Relaxed structures: R-3c AlF3(10-11) on Cmc21 Ge2ON2(110)

4 cells of AlF3(10-11) on 3 of Ge2ON2(110), with [01-1-1] along [001]; the film is strained by +3.3% and −3.5% in the plane and +0.2% along its normal. The learned potential PET-MAD placed the film on the substrate, for up to three pairs of terminations. DFT then relaxed up to 6 Å on each side of the interface, with the rest of the substrate held and the rest of the film rigid, and the same atoms of each slab alone.

The interface (40 Al, 120 F, 48 Ge, 48 N and 24 O atoms), relaxed in r2SCAN+rVV10:
280
Lattice="5.1091 0 0 0 16.4003 0 0 0 53.76" pbc="T T F"
N 0.735 2.428 7.351
N 0.735 7.895 7.351
N 0.735 13.362 7.351
Ge 2.362 2.766 7.778
O 3.079 4.341 7.788
Ge 2.362 8.233 7.778
O 3.079 9.808 7.788
Ge 2.362 13.7 7.778
O 3.079 15.275 7.788
N 3.353 1.556 8.626
N 3.353 7.022 8.626
N 3.353 12.489 8.626
Ge 0.048 1.735 8.857
Ge 0.048 7.202 8.857
Ge 0.048 12.668 8.857
Ge 2.573 5.447 9.103
Ge 2.573 10.914 9.103
Ge 2.573 16.381 9.103
N 0.78 0.107 9.359
N 0.78 5.574 9.359
N 0.78 11.04 9.359
O 0.376 2.779 10.273
O 0.376 8.246 10.273
O 0.376 13.713 10.273
Ge 0.019 4.463 10.61
N 3.333 4.806 10.629
Ge 0.019 9.93 10.61
N 3.333 10.273 10.629
Ge 0.019 15.397 10.61
N 3.333 15.739 10.629
N 0.777 4.809 12.239
N 0.777 10.276 12.239
N 0.777 15.743 12.239
Ge 2.571 5.132 12.265
Ge 2.571 10.599 12.265
Ge 2.571 16.065 12.265
O 3.016 1.32 12.671
O 3.016 6.787 12.671
O 3.016 12.254 12.671
N 3.332 4.025 13.509
N 3.332 9.491 13.509
N 3.332 14.958 13.509
Ge 0.016 4.192 13.786
Ge 0.016 9.659 13.786
Ge 0.016 15.126 13.786
Ge 2.571 2.423 13.969
Ge 2.571 7.89 13.969
Ge 2.571 13.357 13.969
N 0.777 2.591 14.246
N 0.777 8.058 14.246
N 0.777 13.524 14.246
O 0.462 5.295 15.085
O 0.462 10.762 15.085
O 0.462 16.229 15.085
Ge 0.016 1.484 15.49
N 3.332 1.806 15.516
Ge 0.016 6.95 15.49
N 3.332 7.273 15.516
Ge 0.016 12.417 15.49
N 3.332 12.74 15.516
N 0.777 1.789 17.128
N 0.777 7.256 17.128
N 0.777 12.723 17.128
Ge 2.571 2.111 17.154
Ge 2.571 7.578 17.154
Ge 2.571 13.045 17.154
O 3.016 3.766 17.559
O 3.016 9.233 17.559
O 3.016 14.7 17.559
N 3.332 1.004 18.398
N 3.332 6.471 18.398
N 3.332 11.938 18.398
Ge 0.016 1.171 18.675
Ge 0.016 6.638 18.675
Ge 0.016 12.105 18.675
Ge 2.571 4.87 18.858
Ge 2.571 10.336 18.858
Ge 2.571 15.803 18.858
N 0.777 5.037 19.135
N 0.777 10.504 19.135
N 0.777 15.971 19.135
O 0.462 2.275 19.974
O 0.462 7.742 19.974
O 0.462 13.208 19.974
Ge 0.016 3.93 20.379
N 3.355 4.27 20.392
Ge 0.016 9.397 20.379
Ge 0.016 14.864 20.379
N 3.342 15.227 20.395
N 3.323 9.745 20.451
N 0.84 4.201 21.952
N 0.784 15.118 22.007
Ge 2.628 4.443 22.051
N 0.735 9.616 22.103
Ge 2.553 9.826 22.141
Ge 2.582 15.427 22.053
O 3.05 6.041 22.631
O 3.318 0.442 22.793
O 3.094 11.329 22.88
N 3.321 14.108 23.038
N 3.476 3.277 23.17
N 3.296 8.628 23.311
Ge 0.157 3.362 23.403
Ge 5.059 14.358 23.447
N 1.014 1.765 23.649
Ge 5.051 8.897 23.619
Ge 2.49 12.701 23.834
Ge 2.811 1.75 23.93
N 0.68 12.741 23.934
Ge 2.547 7.085 23.967
N 0.748 7.343 24.125
O 0.714 4.524 24.608
Ge 0.137 0.687 24.82
O 0.459 15.392 24.777
Ge 5.031 6 25.039
O 5.002 10.019 25.076
Ge 4.781 11.795 25.105
N 3.785 1.463 25.423
N 3.336 6.34 25.484
N 3.237 12.557 25.473
F 2.832 15.16 25.941
F 1.123 1.35 26.245
F 1.918 9.254 26.343
F 0.952 6.079 26.505
F 0.519 11.686 26.698
F 4.747 3.622 26.87
Al 2.777 13.832 26.948
Al 0.489 9.811 27.1
Al 4.753 1.945 27.186
Al 2.628 5.787 27.165
F 0.055 8.173 27.647
F 4.915 0.14 27.715
F 2.35 4.139 27.654
F 2.6 12.35 27.882
F 1.29 14.394 27.852
F 3.987 10.272 27.956
F 4.096 6.063 28.145
F 3.303 1.867 28.181
F 3.947 14.321 28.184
F 0.847 2.258 28.585
F 1.691 6.356 28.582
F 1.371 10.285 28.557
Al 0.12 15.326 28.962
Al 2.396 3.01 29.128
Al 0.121 7.119 29.115
Al 2.805 11.165 29.136
F 3.948 3.819 29.747
F 4.25 11.998 29.728
F 1.54 16.133 29.698
F 3.867 8.015 29.861
F 1.296 8.196 29.895
F 4.058 16.268 30.028
F 1.45 4.148 30.066
F 1.668 12.204 30.145
F 0.139 14.15 30.361
F 5.094 6.009 30.514
F 2.821 10.083 30.54
F 2.526 1.906 30.554
Al 2.633 0.201 31.081
Al 0.01 4.307 31.09
Al 2.614 8.41 31.108
Al 0.152 12.512 31.091
F 2.651 6.71 31.645
F 0.106 2.619 31.651
F 0.145 10.813 31.671
F 2.667 14.91 31.654
F 1.153 0.407 32.133
F 3.707 4.508 32.133
F 1.153 8.608 32.133
F 3.707 12.708 32.133
F 3.717 0.706 32.459
F 1.162 4.806 32.459
F 3.717 8.906 32.459
F 1.162 13.007 32.459
Al 0.127 1.522 33.078
Al 2.681 5.622 33.078
Al 0.127 9.723 33.078
Al 2.681 13.822 33.078
F 1.644 2.338 33.698
F 4.199 6.438 33.698
F 1.644 10.538 33.698
F 4.199 14.638 33.698
F 4.21 2.636 34.024
F 1.656 6.737 34.024
F 4.21 10.837 34.024
F 1.656 14.937 34.024
F 0.13 0.439 34.493
F 2.685 4.539 34.493
F 0.13 8.639 34.493
F 2.685 12.739 34.493
Al 2.747 2.854 35.052
Al 0.192 6.954 35.052
Al 2.747 11.054 35.052
Al 0.192 15.154 35.052
F 2.807 1.168 35.609
F 0.252 5.268 35.609
F 2.807 9.368 35.609
F 0.252 13.468 35.609
F 1.284 3.071 36.081
F 3.838 7.171 36.081
F 1.284 11.271 36.081
F 3.838 15.371 36.081
F 3.848 3.369 36.406
F 1.294 7.47 36.406
F 3.848 11.569 36.406
F 1.294 15.67 36.406
Al 2.813 0.085 37.025
Al 0.258 4.185 37.025
Al 2.813 8.286 37.025
Al 0.258 12.386 37.025
F 4.33 0.901 37.646
F 1.775 5.001 37.646
F 4.33 9.101 37.646
F 1.775 13.201 37.646
F 1.787 1.2 37.971
F 4.342 5.3 37.971
F 1.787 9.4 37.971
F 4.342 13.5 37.971
F 0.261 3.102 38.44
F 2.816 7.202 38.44
F 0.261 11.302 38.44
F 2.816 15.402 38.44
Al 0.324 1.417 38.999
Al 2.878 5.517 38.999
Al 0.324 9.617 38.999
Al 2.878 13.717 38.999
F 2.938 3.831 39.556
F 0.383 7.931 39.556
F 2.938 12.031 39.556
F 0.383 16.131 39.556
F 3.97 1.634 40.028
F 1.415 5.734 40.028
F 3.97 9.834 40.028
F 1.415 13.934 40.028
F 1.425 1.932 40.353
F 3.979 6.032 40.353
F 1.425 10.133 40.353
F 3.979 14.233 40.353
Al 2.913 2.695 40.985
Al 0.389 6.853 40.98
Al 2.913 10.895 40.985
Al 0.389 15.053 40.98
F 4.427 3.532 41.491
F 4.427 11.732 41.491
F 1.841 7.582 41.87
F 4.413 7.901 41.924
F 1.841 15.782 41.87
F 4.413 16.102 41.924
F 1.908 3.86 41.96
F 1.908 12.06 41.96
F 0.232 5.715 42.315
F 0.232 13.915 42.315
F 2.954 1.591 42.425
F 2.954 9.791 42.425
Al 0.329 4.064 42.828
Al 0.329 12.264 42.828
Al 3.136 8.059 43.173
Al 3.136 16.259 43.173
F 0.518 2.38 43.36
F 0.518 10.58 43.36
F 3.947 4.055 43.856
F 3.087 6.392 43.872
F 3.947 12.256 43.856
F 3.087 14.592 43.872
F 4.428 0.467 44.312
F 1.11 4.813 44.282
F 4.428 8.667 44.312
F 1.11 13.013 44.282
F 1.881 0.317 44.401
F 1.881 8.518 44.401
Al 0.763 1.552 44.892
Al 2.707 4.616 44.91
Al 0.763 9.752 44.892
Al 2.707 12.816 44.91
F 2.16 2.846 45.159
F 2.16 11.046 45.159
F 0.102 1.802 46.372
F 3.09 5.185 46.39
F 0.102 10.002 46.372
F 3.09 13.385 46.39

The strained slab of R-3c AlF3(10-11) alone (40 Al and 120 F atoms), relaxed in r2SCAN+rVV10:
160
Lattice="5.1091 0 0 0 16.4003 0 0 0 34.56" pbc="T T F"
F 2.756 6.131 6.937
F 0.623 1.537 7.006
F 0.62 9.725 7.01
F 2.773 14.376 6.951
F 4.903 3.673 8.28
F 4.905 11.871 8.274
Al 5.091 1.987 8.452
Al 2.557 5.667 8.468
Al 5.091 10.187 8.453
Al 2.558 13.874 8.469
F 2.455 4.042 8.939
F 2.456 12.247 8.934
F 5.095 0.141 8.968
F 5.099 8.342 8.969
F 1.099 6.151 9.256
F 1.095 14.347 9.255
F 3.523 1.869 9.358
F 3.524 10.067 9.36
F 3.699 6.318 9.582
F 3.699 14.518 9.589
F 1.093 2.136 9.839
F 1.095 10.336 9.837
Al 0.046 7.205 10.288
Al 0.047 15.405 10.29
Al 2.571 2.966 10.383
Al 2.572 11.168 10.38
F 4.058 3.802 10.978
F 1.548 7.915 10.986
F 4.058 12.005 10.975
F 1.55 16.122 10.981
F 1.535 4.114 11.301
F 4.072 8.189 11.304
F 1.538 12.318 11.299
F 4.073 16.39 11.304
F 0.015 6.001 11.66
F 0.015 14.2 11.662
F 2.589 1.917 11.825
F 2.591 10.114 11.819
Al 2.624 0.218 12.346
Al 0.062 4.33 12.316
Al 2.624 8.417 12.346
Al 0.063 12.529 12.315
F 0.123 2.633 12.888
F 2.678 6.72 12.89
F 0.127 10.831 12.887
F 2.683 14.921 12.892
F 1.146 0.417 13.364
F 3.701 4.517 13.364
F 1.146 8.617 13.364
F 3.701 12.717 13.364
F 3.71 0.716 13.689
F 1.156 4.816 13.689
F 3.71 8.916 13.689
F 1.156 13.016 13.689
Al 0.12 1.532 14.308
Al 2.675 5.632 14.308
Al 0.12 9.732 14.308
Al 2.675 13.832 14.308
F 1.637 2.348 14.928
F 4.192 6.448 14.928
F 1.637 10.548 14.928
F 4.192 14.648 14.928
F 4.204 2.646 15.254
F 1.649 6.746 15.254
F 4.204 10.847 15.254
F 1.649 14.947 15.254
F 0.123 0.448 15.723
F 2.678 4.548 15.723
F 0.123 8.649 15.723
F 2.678 12.749 15.723
Al 2.74 2.863 16.282
Al 0.186 6.963 16.282
Al 2.74 11.064 16.282
Al 0.186 15.164 16.282
F 2.8 1.178 16.839
F 0.245 5.278 16.839
F 2.8 9.378 16.839
F 0.245 13.478 16.839
F 1.277 3.08 17.311
F 3.832 7.181 17.311
F 1.277 11.281 17.311
F 3.832 15.381 17.311
F 3.841 3.379 17.636
F 1.287 7.479 17.636
F 3.841 11.579 17.636
F 1.287 15.679 17.636
Al 2.806 0.095 18.255
Al 0.252 4.195 18.255
Al 2.806 8.295 18.255
Al 0.252 12.395 18.255
F 4.323 0.911 18.876
F 1.769 5.011 18.876
F 4.323 9.111 18.876
F 1.769 13.211 18.876
F 1.78 1.209 19.201
F 4.335 5.309 19.201
F 1.78 9.41 19.201
F 4.335 13.51 19.201
F 0.255 3.112 19.67
F 2.809 7.212 19.67
F 0.255 11.312 19.67
F 2.809 15.412 19.67
Al 0.317 1.426 20.229
Al 2.871 5.527 20.229
Al 0.317 9.627 20.229
Al 2.871 13.727 20.229
F 2.931 3.841 20.786
F 0.377 7.941 20.786
F 2.931 12.041 20.786
F 0.377 16.141 20.786
F 3.963 1.643 21.258
F 1.409 5.744 21.258
F 3.963 9.844 21.258
F 1.409 13.944 21.258
F 1.418 1.942 21.584
F 3.973 6.042 21.584
F 1.418 10.142 21.584
F 3.973 14.242 21.584
Al 2.906 2.704 22.215
Al 0.382 6.863 22.211
Al 2.906 10.905 22.215
Al 0.382 15.063 22.211
F 4.42 3.542 22.721
F 4.42 11.742 22.721
F 1.834 7.592 23.101
F 1.834 15.792 23.101
F 1.902 3.87 23.19
F 4.407 7.911 23.154
F 1.902 12.07 23.19
F 4.407 16.111 23.154
F 0.225 5.725 23.545
F 0.225 13.925 23.545
F 2.947 1.601 23.655
F 2.947 9.801 23.655
Al 0.323 4.074 24.058
Al 0.323 12.274 24.058
Al 3.129 8.069 24.403
Al 3.129 16.269 24.403
F 0.512 2.39 24.591
F 0.512 10.59 24.591
F 3.94 4.065 25.086
F 3.08 6.402 25.102
F 3.94 12.265 25.086
F 3.08 14.602 25.102
F 4.421 0.476 25.542
F 1.104 4.823 25.512
F 4.421 8.677 25.542
F 1.104 13.023 25.512
F 1.875 0.327 25.631
F 1.875 8.527 25.631
Al 0.757 1.562 26.122
Al 2.701 4.625 26.141
Al 0.757 9.762 26.122
Al 2.701 12.825 26.141
F 2.154 2.856 26.389
F 2.154 11.056 26.389
F 0.095 1.812 27.602
F 3.083 5.195 27.62
F 0.095 10.012 27.602
F 3.083 13.395 27.62
